Relaxed structures: Pm-3m KZnF3(110) on Amm2 BaTiO3(010)

1 cell of KZnF3(110) on 1 of BaTiO3(010), with [001] along [100]; the film is strained by −0.4% and −1.6% in the plane and +1.0% along its normal. The learned potential PET-MAD placed the film on the substrate, for up to three pairs of terminations. DFT then relaxed up to 6 Å on each side of the interface, with the rest of the substrate held and the rest of the film rigid, and the same atoms of each slab alone.

The interface (7 Ba, 21 F, 7 K, 21 O, 7 Ti and 7 Zn atoms), relaxed in r2SCAN+rVV10:
70
Lattice="3.9716 0 0 0 5.6833 0 0 0 53.76" pbc="T T F"
O 1.984 1.417 7.139
Ba 0.003 0.006 8.199
O 3.967 3.015 8.296
Ti 1.995 2.628 8.382
O 1.982 4.432 9.682
O 1.986 1.513 9.802
O 3.968 0.065 11.131
Ti 1.992 5.599 11.128
Ba 0.003 2.854 11.181
O 1.986 4.354 12.545
O 1.986 1.513 12.592
Ba 0 0.007 13.986
Ti 1.986 2.783 13.986
O 0 2.919 13.986
O 1.986 1.513 15.379
O 1.986 4.354 15.426
O 0 0.078 16.82
Ba 0 2.849 16.82
Ti 1.986 5.625 16.82
O 1.986 4.354 18.214
O 1.986 1.513 18.26
Ba 0 0.007 19.654
Ti 1.986 2.783 19.654
O 0 2.919 19.654
O 1.992 1.525 21.044
O 1.992 4.36 21.103
O 0.031 0.082 22.5
Ba 3.957 2.853 22.484
Ti 1.937 5.614 22.496
O 1.998 1.51 23.924
O 2.002 4.384 23.896
Ti 1.928 2.738 25.307
O 0.038 2.953 25.296
Ba 3.959 0.015 25.351
O 2 1.546 26.675
F 2.001 4.341 26.724
F 0.008 0.104 28.201
Zn 1.992 0.3 28.178
K 0.001 3.034 28.231
F 1.992 4.542 29.608
F 1.991 1.679 29.659
K 0.006 0.274 31.07
F 0.006 3.128 31.068
Zn 1.991 3.137 31.061
F 1.992 1.715 32.497
F 1.992 4.557 32.497
F 0.006 0.295 33.937
Zn 1.992 0.295 33.937
K 0.006 3.136 33.937
F 1.992 1.715 35.377
F 1.992 4.557 35.377
K 0.006 0.295 36.818
F 0.006 3.136 36.818
Zn 1.992 3.136 36.818
F 1.992 1.715 38.258
F 1.992 4.557 38.258
F 0.006 0.295 39.698
Zn 1.992 0.295 39.698
K 0.006 3.136 39.698
F 1.992 1.715 41.138
F 1.992 4.557 41.138
K 0.006 0.254 42.554
Zn 1.992 3.135 42.584
F 0.008 3.159 42.58
F 1.991 1.58 43.855
F 1.99 4.439 44.158
Zn 1.992 0.324 45.407
K 0.003 2.97 45.522
F 0.006 5.669 45.499
F 1.989 1.755 46.617

The strained slab of Pm-3m KZnF3(110) alone (21 F, 7 K and 7 Zn atoms), relaxed in r2SCAN+rVV10:
35
Lattice="3.9716 0 0 0 5.6833 0 0 0 33.6" pbc="T T F"
F 1.989 4.536 7.017
F 0.004 0.607 8.133
K 0.003 3.309 8.082
Zn 1.99 0.279 8.226
F 1.99 1.861 9.45
F 1.991 4.711 9.779
F 0.005 3.123 11.041
Zn 1.991 3.153 11.036
K 0.006 0.349 11.071
F 1.994 1.729 12.483
F 1.994 4.571 12.483
F 0.008 0.309 13.923
Zn 1.994 0.309 13.923
K 0.008 3.15 13.923
F 1.994 1.729 15.363
F 1.994 4.571 15.363
K 0.008 0.309 16.803
F 0.008 3.15 16.803
Zn 1.994 3.15 16.803
F 1.994 1.729 18.244
F 1.994 4.571 18.244
F 0.008 0.309 19.684
Zn 1.994 0.309 19.684
K 0.008 3.15 19.684
F 1.994 1.729 21.124
F 1.994 4.571 21.124
K 0.008 0.268 22.54
Zn 1.994 3.148 22.57
F 0.01 3.173 22.566
F 1.993 1.594 23.841
F 1.992 4.452 24.145
Zn 1.994 0.338 25.393
F 0.008 0 25.485
K 0.005 2.984 25.508
F 1.991 1.769 26.604
